Relaxed structures from a DFT study of Bi on Si's site next to interstitial N in Si (Fd-3m)

They can include metastable forms, forms that only their symmetry keeps from distorting, and reference structures, such as a clean host or a free molecule. Many lattices were held, and may come from another functional. Learned potentials proposed many of the starting structures, and made any amorphous part.

A supercell with the defect (1 Bi, 1 N and 63 Si atoms, charge +2), relaxed in r2SCAN:
65
Lattice="10.8884 0 0 0 0 10.8885 0 -10.8885 0" pbc="T T T"
Si 0.723 -10.213 0.669
Si 3.4 -7.543 0.67
Si 8.851 -7.491 0.672
Si 0.685 -4.77 0.674
Si 6.247 -10.125 0.85
Si 5.957 -4.901 0.835
Si 8.955 -1.886 0.794
Si 3.299 -2.163 0.858
Si 10.236 -8.844 2.016
Si 2.04 -6.157 2.016
Si 10.212 -3.419 2.042
Si 4.748 -8.82 2.106
Si 7.508 -6.14 2.055
Si 1.997 -0.669 2.117
Si 4.724 -3.456 2.18
Si 7.542 -0.65 2.179
Si 3.389 -10.202 3.434
Si 8.898 -10.156 3.445
Si 0.671 -7.48 3.393
Si 6.128 -7.461 3.421
Si 3.344 -4.828 3.445
Si 8.839 -4.755 3.407
Si 0.635 -2.058 3.417
Si 6.124 -2.046 3.443
Si 7.519 -8.789 4.743
Si 1.986 -3.435 4.733
Si 2.026 -8.825 4.765
Si 4.757 -6.123 4.77
Si 10.205 -6.116 4.756
Si 7.49 -3.404 4.775
Si 4.759 -0.671 4.769
Si 10.204 -0.673 4.767
Si 3.335 -2.064 6.036
Si 0.645 -10.189 6.098
Si 6.141 -10.142 6.052
Si 3.38 -7.453 6.109
Si 8.856 -7.465 6.134
Si 0.669 -4.774 6.131
Si 6.126 -4.773 6.11
Si 8.852 -2.042 6.111
Si 4.791 -8.769 7.403
Si 4.668 -3.443 7.375
Si 1.981 -0.7 7.39
Si 7.555 -0.574 7.383
Si 10.215 -8.829 7.484
Si 2.039 -6.116 7.494
Si 7.472 -6.132 7.477
Si 10.23 -3.371 7.467
Si 5.811 -1.701 8.39
Si 3.483 -10.283 8.583
Si 8.935 -4.829 8.741
Si 0.749 -7.547 8.849
Si 0.687 -2.023 8.845
Si 8.854 -10.18 8.851
Si 6.113 -7.479 8.854
Si 3.393 -4.755 8.858
N 4.678 -0.596 9.1
Si 2.163 -8.976 10.17
Si 7.483 -8.836 10.196
Si 4.718 -6.158 10.204
Si 10.246 -6.157 10.209
Si 2.031 -3.396 10.2
Bi 7.271 -3.227 10.179
Si 10.24 -0.637 10.187
Si 4.825 -0.766 10.788

A supercell with the defect (1 Bi, 1 N and 63 Si atoms, charge +2), relaxed in HSE06:
65
Lattice="10.8884 0 0 0 0 10.8885 0 -10.8885 0" pbc="T T T"
Si 0.723 -10.214 0.67
Si 3.401 -7.541 0.67
Si 8.851 -7.491 0.673
Si 0.683 -4.77 0.676
Si 5.961 -4.896 0.83
Si 8.952 -1.891 0.791
Si 6.248 -10.115 0.857
Si 3.292 -2.166 0.859
Si 10.237 -8.843 2.014
Si 2.039 -6.156 2.014
Si 10.211 -3.419 2.043
Si 4.748 -8.814 2.111
Si 7.507 -6.139 2.055
Si 1.996 -0.67 2.118
Si 4.727 -3.452 2.176
Si 7.54 -0.653 2.175
Si 3.39 -10.203 3.435
Si 8.898 -10.159 3.441
Si 0.672 -7.481 3.394
Si 6.129 -7.457 3.425
Si 3.347 -4.826 3.441
Si 8.839 -4.757 3.408
Si 0.634 -2.059 3.419
Si 6.124 -2.046 3.444
Si 7.521 -8.792 4.74
Si 1.987 -3.436 4.731
Si 2.027 -8.826 4.763
Si 4.758 -6.12 4.771
Si 10.205 -6.118 4.756
Si 7.49 -3.405 4.774
Si 4.759 -0.672 4.77
Si 10.204 -0.673 4.766
Si 3.334 -2.066 6.036
Si 0.646 -10.189 6.099
Si 6.142 -10.142 6.051
Si 3.382 -7.455 6.107
Si 8.856 -7.468 6.133
Si 0.669 -4.776 6.131
Si 6.126 -4.77 6.112
Si 8.852 -2.042 6.11
Si 4.793 -8.769 7.401
Si 4.667 -3.442 7.376
Si 1.982 -0.703 7.39
Si 7.554 -0.575 7.382
Si 10.216 -8.83 7.484
Si 2.04 -6.119 7.492
Si 7.472 -6.133 7.473
Si 10.231 -3.371 7.464
Si 5.814 -1.706 8.394
Si 3.489 -10.288 8.581
Si 8.93 -4.825 8.743
Si 0.685 -2.025 8.845
Si 8.854 -10.182 8.852
Si 0.75 -7.549 8.851
Si 6.114 -7.479 8.853
Si 3.392 -4.757 8.857
N 4.688 -0.596 9.109
Si 2.167 -8.98 10.174
Si 7.484 -8.835 10.195
Si 4.719 -6.157 10.203
Si 10.245 -6.158 10.209
Si 2.029 -3.399 10.198
Bi 7.275 -3.229 10.177
Si 10.241 -0.638 10.188
Si 4.799 -0.736 10.796

A supercell with the defect (1 Bi, 1 N and 63 Si atoms, charge +2), relaxed in PBEsol:
65
Lattice="10.8884 0 0 0 0 10.8885 0 -10.8885 0" pbc="T T T"
Si 0.726 -10.215 0.669
Si 3.4 -7.548 0.67
Si 8.854 -7.491 0.672
Si 0.69 -4.775 0.672
Si 6.258 -10.131 0.846
Si 5.954 -4.907 0.846
Si 8.95 -1.884 0.792
Si 3.299 -2.169 0.861
Si 10.239 -8.846 2.014
Si 2.042 -6.16 2.015
Si 10.21 -3.425 2.032
Si 4.749 -8.831 2.099
Si 7.516 -6.139 2.057
Si 2.003 -0.666 2.118
Si 4.72 -3.459 2.189
Si 7.547 -0.647 2.19
Si 3.393 -10.203 3.44
Si 0.67 -7.479 3.393
Si 6.126 -7.464 3.412
Si 8.841 -4.751 3.41
Si 0.63 -2.06 3.405
Si 6.121 -2.044 3.442
Si 8.902 -10.148 3.452
Si 3.339 -4.832 3.451
Si 7.518 -8.78 4.747
Si 1.976 -3.433 4.731
Si 2.026 -8.822 4.766
Si 4.758 -6.13 4.767
Si 10.204 -6.115 4.758
Si 7.487 -3.401 4.774
Si 4.76 -0.673 4.776
Si 10.206 -0.674 4.763
Si 3.329 -2.065 6.035
Si 0.645 -10.189 6.095
Si 6.142 -10.141 6.056
Si 3.378 -7.451 6.112
Si 8.857 -7.458 6.142
Si 0.666 -4.775 6.136
Si 6.129 -4.78 6.104
Si 8.855 -2.043 6.108
Si 4.792 -8.764 7.405
Si 4.662 -3.456 7.364
Si 1.98 -0.698 7.39
Si 7.572 -0.566 7.382
Si 10.217 -8.828 7.482
Si 2.04 -6.112 7.498
Si 7.469 -6.126 7.487
Si 10.228 -3.367 7.471
Si 5.804 -1.693 8.351
Si 3.479 -10.277 8.586
Si 0.751 -7.548 8.848
Si 8.928 -4.816 8.752
Si 0.687 -2.019 8.844
Si 8.859 -10.173 8.857
Si 6.11 -7.476 8.857
Si 3.394 -4.753 8.864
N 4.668 -0.601 9.086
Si 2.163 -8.978 10.168
Si 7.483 -8.831 10.196
Si 4.716 -6.158 10.208
Si 10.244 -6.156 10.206
Si 2.029 -3.393 10.201
Bi 7.231 -3.202 10.182
Si 10.24 -0.637 10.188
Si 4.873 -0.818 10.781

A supercell with the defect (1 Bi, 1 N and 63 Si atoms, charge +2), relaxed in RPBE:
65
Lattice="10.8884 0 0 0 0 10.8885 0 -10.8885 0" pbc="T T T"
Si 0.726 -10.213 0.668
Si 3.399 -7.546 0.669
Si 8.853 -7.492 0.67
Si 0.688 -4.774 0.671
Si 5.949 -4.911 0.848
Si 8.958 -1.88 0.798
Si 6.26 -10.13 0.851
Si 3.301 -2.17 0.86
Si 10.238 -8.845 2.014
Si 2.041 -6.16 2.015
Si 10.212 -3.425 2.036
Si 4.748 -8.83 2.098
Si 7.514 -6.143 2.055
Si 2.002 -0.668 2.114
Si 4.72 -3.459 2.189
Si 7.548 -0.648 2.191
Si 3.391 -10.203 3.437
Si 0.67 -7.48 3.393
Si 6.127 -7.465 3.414
Si 3.34 -4.833 3.45
Si 8.84 -4.754 3.407
Si 0.635 -2.06 3.409
Si 6.123 -2.045 3.443
Si 8.904 -10.15 3.452
Si 7.518 -8.783 4.746
Si 1.981 -3.435 4.733
Si 2.026 -8.823 4.764
Si 4.759 -6.128 4.767
Si 10.203 -6.115 4.757
Si 7.489 -3.404 4.774
Si 4.759 -0.672 4.773
Si 10.208 -0.674 4.764
Si 3.332 -2.064 6.036
Si 0.645 -10.187 6.096
Si 6.14 -10.14 6.054
Si 8.856 -7.459 6.139
Si 3.378 -7.45 6.109
Si 0.666 -4.775 6.134
Si 6.128 -4.777 6.106
Si 8.855 -2.043 6.107
Si 4.79 -8.763 7.402
Si 4.664 -3.452 7.368
Si 1.978 -0.697 7.389
Si 7.567 -0.569 7.379
Si 10.216 -8.827 7.483
Si 2.038 -6.114 7.497
Si 7.469 -6.128 7.484
Si 10.229 -3.367 7.469
Si 5.804 -1.694 8.363
Si 3.47 -10.267 8.585
Si 8.931 -4.82 8.746
Si 0.688 -2.02 8.844
Si 8.857 -10.176 8.854
Si 0.747 -7.545 8.85
Si 6.111 -7.477 8.856
Si 3.393 -4.754 8.86
N 4.669 -0.59 9.093
Si 2.158 -8.972 10.167
Si 7.483 -8.834 10.196
Si 4.715 -6.159 10.206
Si 10.242 -6.154 10.207
Si 2.03 -3.395 10.2
Bi 7.243 -3.208 10.189
Si 10.241 -0.636 10.187
Si 4.875 -0.815 10.786
